Relaxed surfaces of K3TaZn2Te6 (I4/mcm)

Miller indices refer to the conventional cell with roughly a = 8.7 Å, c = 19.7 Å. A slab's termination, or an adsorbate's site, needn't be the most stable one. Unless it was free, the lattice is the bulk crystal's, which may come from another functional.

A (102) slab (24 K, 8 Ta, 48 Te and 16 Zn atoms), relaxed in r2SCAN+rVV10 with the first 32 atoms held:
96
Lattice="8.6345 0 0 0 26.851 0 0 0 27.743" pbc="T T F"
Te 2.877 0.584 12.186
K 0 11.808 12.219
Ta 4.317 11.808 12.219
Te 5.757 14.009 12.186
K 0 25.234 12.219
Ta 4.317 25.234 12.219
Te 5.757 9.608 12.251
Te 2.877 23.033 12.251
Zn 0 6.315 13.243
Zn 0 19.741 13.243
Te 1.471 4.15 13.345
K 4.317 6.346 13.269
Te 7.164 17.575 13.345
K 4.317 19.772 13.269
Te 1.44 8.683 13.351
Te 7.194 22.109 13.351
Te 5.788 3.265 14.398
Te 2.877 12.157 14.392
Te 2.847 16.69 14.398
Te 5.757 25.582 14.392
K 0 1.069 14.474
Zn 4.317 1.1 14.5
K 0 14.494 14.474
Zn 4.317 14.525 14.5
Ta 0 9.032 15.524
K 4.317 9.032 15.524
Te 7.194 11.233 15.492
Ta 0 22.457 15.524
K 4.317 22.457 15.524
Te 1.44 24.658 15.492
Te 7.194 6.831 15.557
Te 1.44 20.257 15.557
Te 6.175 2.652 7.506
K 8.094 5.673 7.528
Te 2.459 16.077 7.506
K 0.541 19.098 7.528
Te 6.084 8.927 7.915
Te 2.55 22.353 7.915
Te 8.4 12.7 8.129
Te 0.235 26.125 8.129
K 3.58 0.262 8.25
K 5.055 13.687 8.25
Ta 8.138 1.622 8.872
Te 1.592 3.261 8.861
Ta 0.497 15.048 8.872
Te 7.042 16.686 8.861
Zn 5.501 7.01 9.488
Zn 3.134 20.435 9.488
K 0.237 8.974 9.882
Zn 4.303 9.299 9.885
K 8.398 22.399 9.882
Zn 4.332 22.724 9.885
Te 2.882 11.522 10.028
Te 5.752 24.948 10.028
Te 3.01 6.948 10.063
Te 5.625 20.373 10.063
K 4.493 3.58 10.878
K 4.142 17.006 10.878
Te 7.28 5.851 11.019
Te 1.354 19.276 11.019
Zn 0.22 3.61 11.157
Zn 8.415 17.035 11.157
Te 7.259 1.465 11.348
Te 1.376 14.89 11.348
Te 2.942 5.95 16.395
Te 5.693 19.375 16.395
Zn 4.537 3.805 16.586
Zn 4.097 17.231 16.586
Te 2.963 1.564 16.724
Te 5.672 14.989 16.724
K 0.176 3.835 16.865
K 8.459 17.26 16.865
Te 7.327 0.467 17.68
Te 1.435 9.318 17.715
Te 1.308 13.893 17.68
Te 7.199 22.744 17.715
Zn 0.015 11.541 17.858
K 4.08 11.866 17.861
Zn 8.62 24.967 17.858
K 4.554 25.292 17.861
Zn 1.183 0.405 18.255
Zn 7.451 13.831 18.255
Te 5.909 4.154 18.882
Ta 3.821 5.793 18.871
Te 2.725 17.579 18.882
Ta 4.814 19.218 18.871
K 7.897 7.153 19.493
K 0.738 20.578 19.493
Te 4.552 8.141 19.614
Te 4.082 21.566 19.614
Te 6.868 11.913 19.828
Te 1.767 25.339 19.828
K 3.776 1.742 20.215
Te 1.858 4.763 20.237
K 4.858 15.167 20.215
Te 6.777 18.189 20.237

A (102) slab (24 K, 8 Ta, 48 Te and 16 Zn atoms), relaxed in r2SCAN+rVV10 with the first 48 atoms held:
96
Lattice="8.6345 0 0 0 26.851 0 0 0 29.8244" pbc="T T F"
Te 5.757 4.285 12.127
Te 5.788 8.818 12.133
Te 2.877 17.71 12.127
Te 2.847 22.244 12.133
K 0 6.622 12.209
Zn 4.317 6.653 12.235
K 0 20.047 12.209
Zn 4.317 20.078 12.235
Te 1.44 3.36 13.227
Te 7.194 16.786 13.227
Ta 0 1.16 13.259
K 4.317 1.16 13.259
Te 7.194 12.384 13.291
Ta 0 14.585 13.259
K 4.317 14.585 13.259
Te 1.44 25.81 13.291
K 0 9.123 14.31
Zn 4.317 9.092 14.283
K 0 22.548 14.31
Zn 4.317 22.517 14.283
Te 2.847 6.926 14.385
Te 2.877 11.46 14.392
Te 5.788 20.352 14.385
Te 5.757 24.886 14.392
Te 7.194 1.508 15.433
Te 7.164 6.042 15.439
Te 1.44 14.933 15.433
Te 1.471 19.467 15.439
K 4.317 3.845 15.515
Zn 0 3.876 15.541
Zn 0 17.302 15.541
K 4.317 17.271 15.515
Te 2.877 0.584 16.533
Te 5.757 14.009 16.533
Te 5.757 9.608 16.597
K 0 11.808 16.565
Ta 4.317 11.808 16.565
Te 2.877 23.033 16.597
K 0 25.234 16.565
Ta 4.317 25.234 16.565
Zn 0 6.315 17.589
K 4.317 6.346 17.615
Zn 0 19.741 17.589
K 4.317 19.772 17.615
Te 1.471 4.15 17.691
Te 1.44 8.683 17.698
Te 7.164 17.575 17.691
Te 7.194 22.109 17.698
Te 6.513 5.505 8.218
Te 2.122 18.93 8.218
K 4.791 8.562 8.553
K 3.843 21.988 8.553
Te 6.92 11.725 8.909
Te 1.714 25.151 8.909
Te 3.842 2.161 9.126
Te 4.793 15.587 9.126
K 0.522 3.381 9.38
K 8.113 16.806 9.38
Ta 4.67 4.515 9.759
Ta 3.965 17.94 9.759
Te 2.68 6.243 10.011
Te 5.954 19.669 10.011
Zn 7.568 9.81 10.421
Zn 1.067 23.236 10.421
K 4.127 11.89 10.845
K 4.508 25.315 10.845
Zn 0.013 12.138 10.934
Zn 8.622 25.563 10.934
Te 7.188 0.922 11.064
Te 1.376 9.815 11.127
Te 1.446 14.347 11.064
Te 7.259 23.241 11.127
Te 5.693 3.153 18.698
Te 2.941 16.578 18.698
Te 2.871 12.046 18.761
Te 5.764 25.472 18.761
Zn 4.33 0.83 18.891
Zn 4.304 14.256 18.891
K 8.444 1.078 18.979
K 0.191 14.504 18.979
Zn 3.25 3.158 19.404
Zn 5.384 16.583 19.404
Te 6.998 6.725 19.813
Te 1.637 20.15 19.813
Ta 0.352 8.453 20.066
Ta 8.282 21.879 20.066
K 4.839 9.587 20.444
K 3.796 23.013 20.444
Te 8.159 10.807 20.698
Te 0.475 24.232 20.698
Te 2.603 1.243 20.916
Te 6.032 14.668 20.916
K 0.474 4.406 21.272
K 8.161 17.831 21.272
Te 2.195 7.463 21.606
Te 6.439 20.889 21.606

A (101) slab (12 K, 4 Ta, 24 Te and 8 Zn atoms), relaxed in r2SCAN+rVV10:
48
Lattice="8.6345 0 0 -4.3173 11.1503 0 0 0 31.4461" pbc="T T F"
K 4.561 0.456 7.599
Te -1.575 5.759 7.68
Te 7.61 1.151 8.708
Zn -0.704 3.571 8.861
Te 1.538 8.481 9.005
K 4.22 5.98 9.683
Ta -0.068 6.534 9.697
Te 2.833 0.583 10.439
Te 1.251 4.402 10.462
K 4.306 9.638 11.038
Zn 0.023 9.709 11.12
Te -1.498 7.475 11.678
Te 5.785 3.729 11.808
K -0.042 1.498 12.294
Zn 4.337 1.453 12.386
Te 2.908 6.806 13.018
Te 1.507 10.561 13.089
Ta 4.333 4.725 13.756
K -0.016 4.767 13.755
Te 2.866 2.64 14.415
Te -2.851 10.054 14.365
K 0.006 7.975 15.089
Zn 4.324 8.011 15.108
Te 7.196 2.081 15.715
Te 5.756 5.726 15.731
Zn 4.31 10.947 16.338
K -0.006 10.982 16.357
Te 1.451 5.167 17.031
Te 2.851 8.904 17.081
K 4.333 3.04 17.691
Ta -0.015 3.082 17.69
Te 1.409 1.001 18.428
Te -1.507 8.397 18.357
Zn -0.019 6.355 19.06
K 4.359 6.31 19.152
Te -1.468 4.078 19.638
Te 5.815 0.332 19.768
Zn -0.023 9.249 20.326
K 4.329 9.32 20.408
Te 3.066 3.405 20.984
Te 1.484 7.224 21.007
Ta 4.386 1.273 21.749
K 0.097 1.828 21.763
Te -1.538 10.476 22.442
Zn 5.021 4.236 22.585
Te 5.342 6.656 22.739
Te 5.892 2.048 23.766
K -0.243 7.351 23.847

A (213) slab (24 K, 8 Ta, 48 Te and 16 Zn atoms), relaxed in r2SCAN+rVV10 with the first 52 atoms held:
96
Lattice="11.9569 0 0 3.1176 19.054 0 0 0 30.6991" pbc="T T F"
Te 8.342 1.258 11.948
Te 0.39 1.24 12.011
Te 5.332 7.606 11.96
Te 9.336 7.588 12.022
Te 2.47 13.943 12.008
Te 4.292 3.212 12.522
Te 13.386 9.55 12.57
Te 10.398 15.949 12.558
K 10.243 4.193 12.787
Ta 2.861 7.358 12.826
Zn 11.767 13.726 12.767
K 4.42 16.885 12.826
Zn 5.911 0.989 12.886
K 7.435 10.522 12.866
Zn 8.65 0.541 14.449
K 1.302 3.7 14.508
K 10.243 10.062 14.469
Ta 2.861 13.227 14.508
K 7.435 16.391 14.548
Zn 5.911 6.858 14.568
Te 7.28 4.635 14.777
Te 4.292 11.035 14.764
Te 13.386 17.372 14.812
Te 2.214 0.29 15.324
Te 3.252 6.641 15.327
Te 8.342 12.996 15.313
Te 6.218 0.272 15.387
Te 11.309 6.628 15.372
Te 12.347 12.978 15.375
Te 10.269 2.234 15.935
Te 7.28 8.634 15.923
Te 4.292 14.95 15.887
Zn 8.65 6.41 16.131
Ta 11.7 0.042 16.191
K 4.317 3.206 16.23
K 13.259 9.569 16.191
K 10.243 15.932 16.151
Zn 5.911 12.728 16.25
K 7.126 2.747 17.833
Zn 8.65 12.28 17.813
Ta 11.7 5.911 17.873
K 4.317 9.076 17.912
K 13.259 15.438 17.873
Zn 5.911 18.597 17.932
Te 1.174 3.719 18.129
Te 7.28 16.373 18.141
Te 10.269 10.057 18.177
Te 5.225 5.681 18.677
Te 9.229 5.663 18.739
Te 2.214 12.029 18.689
Te 3.252 18.379 18.691
Te 6.218 12.011 18.751
K 6.373 18.075 7.82
Te 5.133 12.296 8.256
Te 8.316 15.129 8.519
Te 3.022 2.222 8.715
Te 11.831 8.723 8.712
K 12.981 11.914 9.122
Te 4.062 16.173 9.262
Ta 5.946 14.392 9.487
K 10.023 18.047 9.749
Zn 10.192 9.516 10.461
Zn 11.923 7.634 11.114
Zn 8.831 14.39 11.094
Ta 2.87 1.47 11.163
K 7.006 4.712 11.163
K 4.278 10.909 11.194
Te 10.25 12.084 11.321
K 13.367 17.511 11.318
Te 1.535 5.558 11.454
Te 7.288 18.248 11.541
Te 6.368 13.874 12.056
Te 11.263 18.403 18.742
Te 13.079 7.669 19.249
Te 4.119 1.311 19.26
Te 10.355 14.095 19.25
K 4.428 15.059 19.302
Zn 8.652 18.171 19.447
Ta 11.681 11.824 19.514
Zn 2.712 5.515 19.589
K 7.324 8.41 19.75
K 10.861 2.553 20.477
Zn 4.905 3.877 20.531
Zn 4.955 11.714 21.084
K 7.461 14.455 21.21
Ta 7.794 0.007 21.261
Zn 2.395 11.424 21.428
Te 7.238 2.584 21.519
Te 4.092 9.404 21.538
Te 2.872 4.465 21.987
Te 11.797 11.27 22.066
Te 9.047 17.435 22.179
Te 3.794 13.661 22.299
K 12.383 15.074 22.274
Te 13.149 18.594 22.418
K 3.962 1.322 22.692
